Relaxed point defects in Ti4MoC5 (R-3m)

Each is one defect in a periodic cell, named by the atoms that it adds and removes. Nearby atoms may have rearranged, and its site needn't be the most stable one. Unless it was free, the lattice is the bulk crystal's, which may come from another functional.

Re in place of one Ti atom (C45Mo9ReTi35), relaxed in r2SCAN:
90
Lattice="4.5838 7.9393 0 -9.1676 0 0 -13.7513 -9.7036 12.5527" pbc="T T T"
Mo -6.104 -0.002 0.001
Mo -3.056 0.006 0.001
Mo -6.106 5.293 -0.001
Mo -3.054 5.301 0
Mo 0.001 5.291 0.009
C -7.637 0.884 1.266
C -4.581 0.883 1.267
C -1.525 0.884 1.268
C -6.108 3.532 1.264
C -3.054 3.532 1.262
C 0.003 3.53 1.273
C -4.581 6.176 1.265
C -1.525 6.177 1.271
C 1.53 6.177 1.269
Ti -10.692 -0.879 2.521
Ti -7.637 -0.88 2.522
Ti -4.581 -0.881 2.541
Ti -9.165 1.768 2.522
Ti -6.111 1.767 2.527
Ti -3.051 1.766 2.528
Ti -7.638 4.412 2.54
Ti -4.581 4.414 2.531
Ti -1.524 4.413 2.538
C -10.692 -2.647 3.765
C -7.638 -2.647 3.766
C -4.581 -2.644 3.773
C -9.165 0.002 3.774
C -6.108 0.003 3.765
C -3.054 0.003 3.765
C -7.635 2.649 3.766
C -4.581 2.649 3.766
C -1.527 2.649 3.766
Ti -12.209 -1.755 5.048
Ti -9.165 -1.761 5.029
Ti -6.121 -1.755 5.048
Ti -10.693 0.885 5.028
Ti -7.636 0.886 5.027
Ti -4.581 0.889 5.03
Ti -9.165 3.516 5.048
Ti -6.106 3.529 5.029
Ti -3.056 3.529 5.029
C -15.278 -3.527 6.284
C -12.22 -3.527 6.284
C -9.165 -3.519 6.28
C -13.749 -0.88 6.284
C -10.687 -0.877 6.279
C -7.642 -0.877 6.28
C -12.215 1.762 6.279
C -9.165 1.759 6.279
C -6.115 1.762 6.278
Ti -15.277 -5.289 7.525
Ti -12.22 -5.289 7.525
Ti -9.165 -5.291 7.521
Ti -13.748 -2.647 7.532
Ti -10.694 -2.649 7.523
Ti -7.636 -2.648 7.523
Ti -12.223 0.001 7.524
Re -9.164 0.002 7.51
Ti -6.107 0 7.524
C -16.804 -4.409 8.786
C -13.749 -4.419 8.788
C -10.693 -4.41 8.786
C -15.284 -1.758 8.789
C -12.213 -1.758 8.789
C -9.165 -1.754 8.781
C -13.749 0.883 8.786
C -10.685 0.879 8.781
C -7.644 0.879 8.78
Ti -16.789 -6.183 10.008
Ti -13.748 -6.173 10.029
Ti -10.709 -6.183 10.005
Ti -15.274 -3.526 10.034
Ti -12.223 -3.526 10.037
Ti -9.165 -3.51 10.005
Ti -13.749 -0.885 10.031
Ti -10.694 -0.883 10.03
Ti -7.635 -0.883 10.033
C -19.86 -7.938 11.287
C -16.805 -7.938 11.286
C -13.749 -7.938 11.275
C -18.333 -5.292 11.283
C -15.277 -5.292 11.287
C -12.22 -5.292 11.287
C -16.805 -2.647 11.284
C -13.749 -2.645 11.288
C -10.692 -2.646 11.285
Mo -13.75 -9.7 12.55
Mo -18.334 -7.06 12.551
Mo -15.269 -7.06 12.551
Mo -12.226 -7.053 12.551

Re in place of one Mo atom (C45Mo8ReTi36), relaxed in r2SCAN:
90
Lattice="4.5838 7.9393 0 -9.1676 0 0 -13.7513 -9.7036 12.5527" pbc="T T T"
Mo -1.541 2.6 0.007
Mo 1.488 2.639 0.002
Mo -3.099 5.303 0.005
Mo 0.053 5.326 0
Mo -1.557 7.906 0.001
C -1.51 0.878 1.249
C -4.579 6.192 1.248
C -7.637 0.883 1.285
C -4.576 0.882 1.258
C -6.107 3.535 1.259
C -3.051 3.531 1.271
C 0.005 3.526 1.262
C -1.528 6.18 1.262
C 1.531 6.177 1.274
Ti -10.689 -0.878 2.501
Ti -4.576 -0.881 2.543
Ti -6.111 1.764 2.506
Ti -3.049 1.768 2.547
Ti -7.635 4.416 2.542
Ti -4.577 4.414 2.547
Ti -1.523 4.413 2.507
Ti -7.63 -0.881 2.55
Ti -9.16 1.771 2.552
C -10.689 -2.648 3.763
C -7.639 -2.641 3.762
C -4.577 -2.643 3.764
C -9.161 0.004 3.76
C -6.107 -0.002 3.767
C -3.054 0.005 3.762
C -1.523 2.643 3.763
C -7.639 2.652 3.766
C -4.575 2.652 3.758
Ti -12.218 -1.762 5.034
Ti -9.165 -1.761 5.031
Ti -6.107 -1.762 5.033
Ti -10.692 0.883 5.032
Ti -7.634 0.885 5.036
Ti -4.58 0.885 5.031
Ti -9.164 3.533 5.035
Ti -6.108 3.531 5.032
Ti -3.05 3.531 5.038
C -12.221 -3.527 6.277
C -9.164 -3.528 6.279
C -6.11 -3.527 6.275
C -13.746 -0.881 6.279
C -10.693 -0.88 6.275
C -7.638 -0.881 6.277
C -12.221 1.766 6.278
C -9.164 1.765 6.281
C -6.109 1.767 6.275
Ti -15.277 -5.293 7.527
Ti -12.222 -5.292 7.52
Ti -9.164 -5.292 7.519
Ti -13.749 -2.645 7.52
Ti -10.693 -2.647 7.525
Ti -7.639 -2.646 7.52
Ti -12.223 0.002 7.52
Ti -9.166 0.002 7.521
Ti -6.108 0.001 7.525
C -16.805 -4.412 8.791
C -13.75 -4.409 8.796
C -10.696 -4.406 8.793
C -15.28 -1.762 8.789
C -12.22 -1.767 8.793
C -9.167 -1.764 8.793
C -13.75 0.883 8.789
C -10.696 0.884 8.79
C -7.638 0.88 8.789
Ti -16.808 -6.175 10.017
Ti -13.751 -6.18 10.031
Ti -10.695 -6.175 10.028
Ti -15.284 -3.525 10.028
Ti -12.223 -3.528 10.009
Ti -9.171 -3.53 10.028
Ti -13.752 -0.882 10.029
Ti -10.699 -0.885 10.026
Ti -7.636 -0.88 10.006
C -19.865 -7.94 11.305
C -16.806 -7.941 11.28
C -13.749 -7.947 11.278
C -18.337 -5.291 11.28
C -15.282 -5.294 11.312
C -12.223 -5.292 11.283
C -16.813 -2.64 11.278
C -13.751 -2.646 11.283
C -10.678 -2.636 11.325
Re -22.811 -9.64 12.546
Mo -19.888 -4.462 12.55
Mo -16.862 -9.7 12.55
Mo -18.278 -7.023 12.551

Re in place of one C atom (C44Mo9ReTi36), relaxed in r2SCAN:
90
Lattice="4.5838 7.9393 0 -9.1676 0 0 -13.7513 -9.7036 12.5527" pbc="T T T"
Mo 0 5.366 0.016
Mo -4.584 7.815 0.011
Mo -1.499 7.815 0.015
Mo 1.499 7.815 0.015
Mo -7.21 2.397 0.25
Mo -1.958 2.397 0.25
C 0 3.411 1.152
C -4.584 6.178 1.247
C -7.6 0.789 1.338
C -4.584 0.836 1.273
C -1.567 0.789 1.338
C -1.519 6.129 1.31
C 1.519 6.129 1.31
C -6.031 3.567 1.364
C -3.136 3.567 1.364
Ti -4.584 -0.949 2.541
Ti -7.618 4.383 2.545
Ti -4.584 4.446 2.545
Ti -1.55 4.383 2.545
Ti -10.71 -0.91 2.556
Ti -7.625 -0.91 2.556
Ti -9.168 1.724 2.559
Ti -6.057 1.699 2.643
Ti -3.111 1.699 2.643
C -10.71 -2.664 3.785
C -7.625 -2.664 3.785
C -4.584 -2.675 3.762
C -9.168 -0.024 3.771
C -6.11 -0.026 3.783
C -3.058 -0.026 3.783
C -7.643 2.623 3.774
C -4.584 2.63 3.797
C -1.525 2.623 3.774
Ti -12.223 -1.774 5.036
Ti -9.168 -1.769 5.028
Ti -6.112 -1.774 5.036
Ti -10.692 0.87 5.039
Ti -7.643 0.87 5.039
Ti -9.168 3.523 5.003
Ti -6.106 3.532 5.033
Ti -3.061 3.532 5.033
Ti -4.584 0.866 5.059
C -9.168 1.767 6.242
C -12.219 -3.517 6.259
C -9.168 -3.525 6.278
C -6.116 -3.517 6.259
C -10.696 -0.885 6.264
C -7.64 -0.885 6.264
C -4.584 -0.874 6.259
C -6.107 1.766 6.265
C -3.061 1.766 6.265
Ti -15.318 -5.253 7.429
Ti -12.185 -5.253 7.429
Ti -9.168 -5.284 7.513
Ti -13.751 -2.604 7.486
Ti -10.686 -2.642 7.506
Ti -7.65 -2.642 7.506
Ti -12.229 0.003 7.51
Ti -9.168 -0.012 7.476
Ti -6.106 0.003 7.51
C -13.751 -4.285 8.661
C -10.717 0.895 8.716
C -7.618 0.895 8.716
C -16.811 -4.406 8.767
C -10.691 -4.406 8.767
C -15.299 -1.743 8.782
C -12.204 -1.743 8.782
C -9.168 -1.733 8.783
C -13.751 0.899 8.773
Ti -13.751 -5.986 9.589
Ti -16.781 -6.16 9.962
Ti -10.722 -6.16 9.962
Ti -15.288 -3.492 9.993
Ti -12.215 -3.492 9.993
Ti -9.168 -3.522 10.038
Ti -13.751 -0.867 10.04
Ti -10.724 -0.895 9.975
Ti -7.611 -0.895 9.975
C -18.335 -5.282 11.237
C -13.751 -2.662 11.25
C -19.793 -7.964 11.302
C -16.878 -7.964 11.302
C -15.226 -5.371 11.261
C -12.277 -5.371 11.261
C -16.811 -2.632 11.259
C -10.692 -2.632 11.259
Re -13.751 -6.96 11.642
Mo -18.335 -6.827 12.508
Mo -16.702 -4.407 12.529
Mo -10.801 -4.407 12.529
